Relaxed point defects in Ta5NbC4 (C2/m)

Each is one defect in a periodic cell, named by the atoms that it adds and removes. Nearby atoms may have rearranged, and its site needn't be the most stable one. Unless it was free, the lattice is the bulk crystal's, which may come from another functional.

B in place of one C atom (BC23Nb6Ta30), relaxed in r2SCAN:
60
Lattice="2.975 0 -12.135 8.306 -4.6665 -6.0646 -16.6121 0 12.1291" pbc="T T T"
Ta 7.259 -3.113 -11.095
C 2.565 -1.559 -10.651
Ta 4.726 -1.577 -10.067
C 0.077 -3.112 -9.621
C 0.08 0 -9.618
Nb 2.231 -3.11 -9.102
Nb 2.232 0 -9.102
C 4.386 -3.12 -8.585
Ta -0.26 -1.557 -8.149
C 1.892 -1.56 -7.552
Ta -2.795 -3.111 -7.11
Ta 4.01 -1.593 -7.088
Ta -2.791 0 -7.11
Ta 1.479 -3.115 -6.065
Ta 1.483 0 -6.069
Ta 5.77 -3.111 -5.023
Ta -1.047 -1.553 -5.03
C -5.741 -3.107 -4.586
C 1.078 -1.555 -4.581
C -5.742 0 -4.584
Ta -3.58 -3.09 -4.002
Ta 3.232 -1.556 -3.983
Ta -3.585 0 -3.995
C -1.405 -3.107 -3.556
C -8.229 -1.555 -3.556
C -1.409 0 -3.554
Nb 0.747 -3.108 -3.036
Nb -6.075 -1.557 -3.037
Nb 0.743 0 -3.034
C 2.899 -3.112 -2.515
C -3.92 -1.547 -2.52
Ta -8.566 -3.109 -2.085
Ta -1.745 -1.553 -2.083
Ta -8.565 0 -2.086
C -6.414 -3.106 -1.488
C 0.41 -1.554 -1.488
C -6.412 0 -1.49
Ta -4.296 -3.074 -1.024
Ta -11.101 -1.556 -1.045
Ta -4.288 0 -1.038
Ta -0.003 -3.113 -0.004
Ta -6.827 -1.552 -0.001
Ta -0.003 0 0.001
Ta -2.536 -1.556 1.041
Ta -9.354 0 1.036
C -7.228 -3.112 1.484
C -7.228 0 1.487
Ta -5.074 -3.111 2.081
Ta -5.075 0 2.078
C -9.711 -1.559 2.509
Nb -7.559 -1.558 3.029
C -5.407 -1.554 3.55
B -12.218 0 3.569
Ta -10.051 -3.113 3.981
Ta -10.026 0 3.979
C -7.896 -3.113 4.577
C -7.891 0 4.574
Ta -8.309 -1.553 6.06
Ta -10.84 0 7.107
C -13.715 0 9.615
